Relaxed crystal structures

Ge2AsTe3I (R-3m), relaxed in r2SCAN+D4:
{"group": "R-3m", "cell": {"a": 4.149, "c": 81.861}, "sites": [["I", "6c", 0, 0, 0.6879], ["Ge", "6c", 0, 0, 0.0433], ["Te", "6c", 0, 0, 0.3976], ["Ge", "6c", 0, 0, 0.7527], ["Te", "6c", 0, 0, 0.1067], ["As", "6c", 0, 0, 0.4626], ["Te", "6c", 0, 0, 0.8144]]}

Ge2AsTe3Cl (R-3m), relaxed in r2SCAN+D4:
{"group": "R-3m", "cell": {"a": 4.108, "c": 78.327}, "sites": [["Cl", "6c", 0, 0, 0.6848], ["Ge", "6c", 0, 0, 0.0357], ["Te", "6c", 0, 0, 0.3919], ["Ge", "6c", 0, 0, 0.748], ["Te", "6c", 0, 0, 0.1032], ["As", "6c", 0, 0, 0.4603], ["Te", "6c", 0, 0, 0.8133]]}

Sc6AsTe7I7 (P321), relaxed in r2SCAN+D4:
{"group": "P321", "cell": {"a": 10.888, "c": 14.606}, "sites": [["As", "2c", 0, 0, 0.2855], ["Sc", "6g", 0.1494, 0.4283, 0.2597], ["Sc", "6g", 0.8632, 0.569, 0.258], ["I", "2d", "1/3", "2/3", 0.1315], ["I", "6g", 0.4708, 0.0965, 0.132], ["I", "6g", 0.2019, 0.2535, 0.1326], ["Te", "2d", "2/3", "1/3", 0.3665], ["Te", "6g", 0.5177, 0.9047, 0.3687], ["Te", "6g", 0.813, 0.7624, 0.3683]]}

Sc6AsTe7I7 (R32), relaxed in r2SCAN+D4:
{"group": "R32", "cell": {"a": 10.884, "c": 43.393}, "sites": [["As", "6c", 0, 0, 0.0972], ["Sc", "18f", 0.1496, 0.4271, 0.0871], ["Sc", "18f", 0.8615, 0.5704, 0.0871], ["I", "6c", 0, 0, 0.3773], ["I", "18f", 0.4712, 0.0966, 0.0445], ["I", "18f", 0.2013, 0.251, 0.0447], ["Te", "6c", 0, 0, 0.79], ["Te", "18f", 0.517, 0.9059, 0.1234], ["Te", "18f", 0.8109, 0.7636, 0.1252]]}

Y6BiTe7I7 (R32), relaxed in r2SCAN+D4:
{"group": "R32", "cell": {"a": 11.558, "c": 44.421}, "sites": [["Bi", "6c", 0, 0, 0.0934], ["Y", "18f", 0.1471, 0.4279, 0.0879], ["Y", "18f", 0.8601, 0.5703, 0.0879], ["I", "6c", 0, 0, 0.377], ["I", "18f", 0.4716, 0.0968, 0.044], ["I", "18f", 0.2055, 0.2571, 0.0434], ["Te", "6c", 0, 0, 0.7906], ["Te", "18f", 0.5193, 0.9051, 0.1239], ["Te", "18f", 0.8081, 0.7593, 0.1259]]}

Sc6TaTe7I7 (R32), relaxed in r2SCAN+D4:
{"group": "R32", "cell": {"a": 10.833, "c": 43.409}, "sites": [["Ta", "6c", 0, 0, 0.0889], ["Sc", "18f", 0.1436, 0.4259, 0.088], ["Sc", "18f", 0.857, 0.5729, 0.0885], ["I", "6c", 0, 0, 0.3774], ["I", "18f", 0.475, 0.0961, 0.0446], ["I", "18f", 0.1861, 0.2327, 0.0455], ["Te", "6c", 0, 0, 0.7909], ["Te", "18f", 0.522, 0.9054, 0.1234], ["Te", "18f", 0.8125, 0.7667, 0.1243]]}

Sc6TaTe7I7 (R32), relaxed in optB86b-vdW:
{"group": "R32", "cell": {"a": 10.675, "c": 42.77}, "sites": [["Ta", "6c", 0, 0, 0.0898], ["Sc", "18f", 0.1442, 0.4254, 0.0877], ["Sc", "18f", 0.857, 0.5733, 0.0882], ["I", "6c", 0, 0, 0.3764], ["I", "18f", 0.4754, 0.0961, 0.0436], ["I", "18f", 0.1851, 0.2313, 0.0447], ["Te", "6c", 0, 0, 0.7924], ["Te", "18f", 0.5214, 0.906, 0.1248], ["Te", "18f", 0.813, 0.7679, 0.1264]]}

Zr2Te2I (P-3m1), relaxed in r2SCAN+D4:
{"group": "P-3m1", "cell": {"a": 3.847, "c": 22.113}, "sites": [["I", "2d", "1/3", "2/3", 0.0832], ["Zr", "2c", 0, 0, 0.1724], ["Te", "2d", "2/3", "1/3", 0.258], ["Zr", "2c", 0, 0, 0.3465], ["Te", "2d", "1/3", "2/3", 0.4283]]}

Sc6NbTe7I7 (R32), relaxed in r2SCAN+D4:
{"group": "R32", "cell": {"a": 10.86, "c": 43.362}, "sites": [["Nb", "6c", 0, 0, 0.089], ["Sc", "18f", 0.1437, 0.4264, 0.0881], ["Sc", "18f", 0.8571, 0.5723, 0.0886], ["I", "6c", 0, 0, 0.3775], ["I", "18f", 0.4751, 0.0963, 0.0447], ["I", "18f", 0.1881, 0.2353, 0.0454], ["Te", "6c", 0, 0, 0.7909], ["Te", "18f", 0.5219, 0.9052, 0.1234], ["Te", "18f", 0.8112, 0.7648, 0.1243]]}

Sc6NbTe7I7 (P321), relaxed in r2SCAN+D4:
{"group": "P321", "cell": {"a": 10.863, "c": 14.457}, "sites": [["Nb", "2c", 0, 0, 0.2653], ["Sc", "6g", 0.1435, 0.4275, 0.265], ["Sc", "6g", 0.8588, 0.5713, 0.2649], ["I", "2d", "1/3", "2/3", 0.133], ["I", "6g", 0.4748, 0.096, 0.1339], ["I", "6g", 0.1882, 0.237, 0.1359], ["Te", "2d", "2/3", "1/3", 0.3723], ["Te", "6g", 0.5224, 0.9039, 0.3722], ["Te", "6g", 0.8126, 0.7637, 0.3705]]}

Sc6VTe7I7 (R32), relaxed in r2SCAN+D4:
{"group": "R32", "cell": {"a": 10.845, "c": 43.145}, "sites": [["V", "6c", 0, 0, 0.0896], ["Sc", "18f", 0.1443, 0.4267, 0.088], ["Sc", "18f", 0.857, 0.5716, 0.0885], ["I", "6c", 0, 0, 0.377], ["I", "18f", 0.476, 0.096, 0.0444], ["I", "18f", 0.1852, 0.231, 0.0461], ["Te", "6c", 0, 0, 0.7914], ["Te", "18f", 0.5208, 0.9055, 0.1236], ["Te", "18f", 0.8153, 0.77, 0.1235]]}

Sc6NbTe7Br7 (C2), relaxed in r2SCAN+D4:
{"group": "C2", "cell": {"a": 18.169, "b": 10.489, "c": 15.791, "beta": 118.68}, "sites": [["Sc", "4c", 0.0002, 0, 0.2492], ["Sc", "4c", 0.0711, 0.6349, 0.7547], ["Sc", "4c", 0.1402, 0.7057, 0.2471], ["Sc", "4c", 0.1468, 0.2807, 0.7542], ["Sc", "4c", 0.2116, 0.0695, 0.2503], ["Sc", "4c", 0.2163, 0.9192, 0.7555], ["Nb", "4c", 0.0702, 0.3575, 0.2513], ["Te", "4c", 0.0011, 0.4216, 0.3675], ["Te", "4c", 0.0718, 0.7807, 0.3647], ["Te", "4c", 0.0748, 0.0658, 0.6368], ["Te", "4c", 0.1413, 0.7083, 0.6361], ["Te", "4c", 0.1435, 0.1426, 0.37], ["Te", "4c", 0.2144, 0.3517, 0.6345], ["Te", "4c", 0.2145, 0.4912, 0.3665], ["Br", "4c", 0.0042, 0.5687, 0.8744], ["Br", "4c", 0.0691, 0.9272, 0.1306], ["Br", "4c", 0.0741, 0.2108, 0.8708], ["Br", "4c", 0.1363, 0.2813, 0.1289], ["Br", "4c", 0.1468, 0.8516, 0.8729], ["Br", "4c", 0.2092, 0.6375, 0.1262], ["Br", "4c", 0.2179, 0.4949, 0.8722]]}

Sc6TaTe7I7 (P-3), relaxed in r2SCAN+D4:
{"group": "P-3", "cell": {"a": 10.836, "c": 13.83}, "sites": [["Ta", "2c", 0, 0, 0.2667], ["Sc", "6g", 0.1437, 0.4265, 0.2657], ["Sc", "6g", 0.8582, 0.5733, 0.2658], ["I", "2d", "1/3", "2/3", 0.129], ["I", "6g", 0.4744, 0.0948, 0.1292], ["I", "6g", 0.1868, 0.2331, 0.1305], ["Te", "2d", "2/3", "1/3", 0.3769], ["Te", "6g", 0.5229, 0.9051, 0.3777], ["Te", "6g", 0.8132, 0.7666, 0.3779]]}

Sc6TaTe7I7 (P3), relaxed in r2SCAN+D4:
{"group": "P3", "cell": {"a": 18.64, "c": 6.952}, "sites": [["Ta", "3d", 0.0709, 0.1063, 0.4888], ["Sc", "3d", 0.0004, 0.6721, 0.4984], ["Sc", "3d", 0.1412, 0.3757, 0.4996], ["Sc", "3d", 0.1898, 0.6191, 0.5038], ["Sc", "3d", 0.2833, 0.0941, 0.4969], ["Sc", "3d", 0.4765, 0.0471, 0.4998], ["Sc", "3d", 0.5226, 0.2849, 0.4977], ["Te", "1a", 0, 0, 0.7824], ["Te", "1b", "1/3", "2/3", 0.7289], ["Te", "1c", "2/3", "1/3", 0.722], ["Te", "3d", 0.0472, 0.225, 0.7104], ["Te", "3d", 0.2236, 0.1806, 0.7101], ["Te", "3d", 0.0949, 0.4735, 0.7254], ["Te", "3d", 0.1416, 0.7158, 0.7275], ["Te", "3d", 0.4262, 0.1416, 0.7234], ["Te", "3d", 0.4732, 0.3789, 0.7227], ["I", "3d", 0.0004, 0.3323, 0.2271], ["I", "3d", 0.9072, 0.861, 0.2126], ["I", "3d", 0.8579, 0.6216, 0.2255], ["I", "3d", 0.8102, 0.3817, 0.2278], ["I", "3d", 0.725, 0.9082, 0.2377], ["I", "3d", 0.5251, 0.9518, 0.2312], ["I", "3d", 0.4775, 0.7153, 0.234]]}
